Relaxed surfaces of Ba3MgSi2O8 (C2/c)

Miller indices refer to the conventional cell with roughly a = 9.7 Å, b = 5.6 Å, c = 14.6 Å, beta = 90.2°. A slab's termination, or an adsorbate's site, needn't be the most stable one. Unless it was free, the lattice is the bulk crystal's, which may come from another functional.

A (001) slab (12 Ba, 4 Mg, 32 O and 8 Si atoms), relaxed in r2SCAN with the first 26 atoms held:
56
Lattice="5.6267 0 0 0 9.7241 0 0 0 30.3755" pbc="T T F"
O 1.522 0.806 12.73
O 4.335 5.668 12.73
O 2.855 3.114 12.809
Ba 0.02 3.199 12.829
O 0.041 7.976 12.809
Ba 2.834 8.061 12.829
O 4.172 0.814 12.948
O 1.358 5.676 12.948
Si 2.8 1.587 13.437
Si 5.614 6.449 13.437
O 2.568 1.614 15.024
O 5.382 6.476 15.024
Ba 2.956 4.843 15.188
Ba 0.143 9.705 15.188
O 5.382 3.211 15.351
O 2.568 8.073 15.351
Si 5.614 3.238 16.938
Si 2.8 8.1 16.938
O 1.358 4.01 17.428
O 4.172 8.872 17.428
Ba 2.834 1.626 17.546
Ba 0.02 6.488 17.546
O 0.041 1.711 17.567
O 4.335 4.019 17.646
O 2.855 6.573 17.567
O 1.522 8.881 17.646
O 2.971 8.699 8.119
Ba 5.537 0.111 8.166
O 0.048 2.638 8.168
Si 5.604 3.107 9.697
Si 2.816 8.216 9.651
O 4.296 3.949 10.227
Ba 5.611 6.376 10.237
O 2.789 6.648 10.157
O 1.407 8.873 10.233
Ba 2.773 1.678 10.286
O 1.264 3.94 10.319
O 4.125 8.886 10.422
O 5.559 1.647 10.493
Mg 2.828 4.831 11.426
Mg 5.613 9.682 11.632
Mg 2.799 4.867 18.744
Mg 0.015 9.718 18.949
O 2.745 3.178 19.882
O 1.311 5.663 19.953
O 1.483 0.876 20.149
O 4.077 0.884 20.057
Ba 5.586 3.146 20.09
O 4.22 5.676 20.142
Ba 2.798 8.173 20.139
O 5.603 7.901 20.219
Si 2.791 1.718 20.678
Si 0.002 6.333 20.725
O 2.861 2.187 22.207
Ba 2.723 4.714 22.209
O 0.158 5.85 22.256

A (001) slab (6 Ba, 2 Mg, 16 O and 4 Si atoms), relaxed in r2SCAN with the first 13 atoms held:
28
Lattice="5.6173 0 0 -2.7992 4.8702 0 0 0 30.2119" pbc="T T F"
O 0.065 1.721 12.73
Ba 2.859 1.62 12.829
O -1.265 4.03 12.809
O 1.384 4.019 12.948
Si 0.029 3.219 13.437
O -0.111 3.031 15.024
Ba 0.088 0.114 15.188
O 2.715 1.396 15.351
Si 2.808 1.61 16.938
O 2.827 3.184 17.428
Ba 0.012 3.267 17.546
O 1.492 0.895 17.646
O 4.157 0.893 17.567
Ba 5.565 0.085 7.965
O 3.706 2.022 8.105
Si 3.066 1.734 9.558
O 1.646 0.927 9.717
O 2.873 3.194 10.326
Ba 0.083 3.263 10.329
O 4.208 0.819 10.353
Mg 2.778 4.812 11.72
Mg 0.001 0.002 18.929
O -1.335 3.884 19.915
O 1.315 3.908 19.89
O 0.004 1.654 20.243
Si 0 3.244 20.611
Ba 2.802 1.492 20.719
O 0.023 3.753 22.127

A (001) slab (6 Ba, 2 Mg, 16 O and 4 Si atoms), relaxed in r2SCAN with the first 13 atoms held:
28
Lattice="5.6173 0 0 -2.7992 4.8702 0 0 0 30.2119" pbc="T T F"
O 0.065 1.721 12.73
Ba 2.859 1.62 12.829
O -1.265 4.03 12.809
O 1.384 4.019 12.948
Si 0.029 3.219 13.437
O -0.111 3.031 15.024
Ba 0.088 0.114 15.188
O 2.715 1.396 15.351
Si 2.808 1.61 16.938
O 2.827 3.184 17.428
Ba 0.012 3.267 17.546
O 1.492 0.895 17.646
O 4.157 0.893 17.567
Ba -2.774 4.847 7.943
O 3.775 2.155 8.137
Si 3.101 1.755 9.548
O 1.68 0.943 9.639
O 4.223 0.817 10.339
Ba 0.099 3.261 10.31
O 2.872 3.191 10.36
Mg 2.771 4.806 11.729
Mg 2.818 4.867 18.93
O -1.335 3.88 19.914
O 1.314 3.902 19.888
O 0.002 1.648 20.246
Si 0 3.238 20.611
Ba 2.802 1.493 20.716
O 0.025 3.739 22.129
